Relaxed structures: Fm-3m Ir2P(100) on P63/mmc Ru(10-10)

3 cells of Ir2P(100) on 4 of Ru(10-10), with [001] along [1-210]; the film is strained by +2.9% and −2.4% in the plane and +0.1% along its normal. The learned potential PET-MAD placed the film on the substrate, for up to three pairs of terminations. DFT then relaxed up to 6 Å on each side of the interface, with the rest of the substrate held and the rest of the film rigid, and the same atoms of each slab alone.

The strained slab of Fm-3m Ir2P(100) alone (30 Ir and 15 P atoms), relaxed in r2SCAN+rVV10:
45
Lattice="-5.3983 0 0 -2.6992 -8.5338 0 0 0 25.6" pbc="T T F"
Ir -7.552 -8.496 6.703
Ir -4.875 -7.884 6.715
Ir -2.992 -5.909 6.675
Ir -5.642 -2.52 6.722
Ir -3.011 -1.974 6.686
Ir -5.562 -5.294 6.767
P -3.996 -3.888 7.776
P -6.722 -6.779 8.04
P -1.327 -1.05 8.043
Ir -2.734 -5.319 9.327
Ir -2.704 -2.489 9.349
Ir -5.35 -8.156 9.409
Ir -2.652 -8.217 9.396
Ir -5.418 -5.332 9.421
Ir -5.389 -2.53 9.396
P -1.359 -3.917 10.741
P -4.029 -6.739 10.758
P -4.034 -1.094 10.759
Ir -5.393 -8.183 12.131
Ir -2.693 -8.183 12.131
Ir -5.393 -5.338 12.131
Ir -2.693 -5.338 12.131
Ir -5.393 -2.494 12.131
Ir -2.693 -2.494 12.131
P -6.742 -6.761 13.516
P -4.043 -3.916 13.516
P -1.344 -1.071 13.516
Ir -5.391 -8.184 14.884
Ir -2.693 -8.185 14.884
Ir -5.392 -5.34 14.884
Ir -2.692 -5.339 14.884
Ir -5.391 -2.495 14.884
Ir -2.693 -2.495 14.884
P -4.041 -6.761 16.263
P -1.342 -3.916 16.263
P -4.041 -1.071 16.263
Ir -5.391 -8.184 17.646
Ir -2.691 -8.184 17.647
Ir -5.39 -5.34 17.647
Ir -2.692 -5.34 17.646
Ir -5.391 -2.495 17.646
Ir -2.691 -2.495 17.647
P -6.742 -6.763 18.892
P -4.043 -3.918 18.892
P -1.343 -1.074 18.892
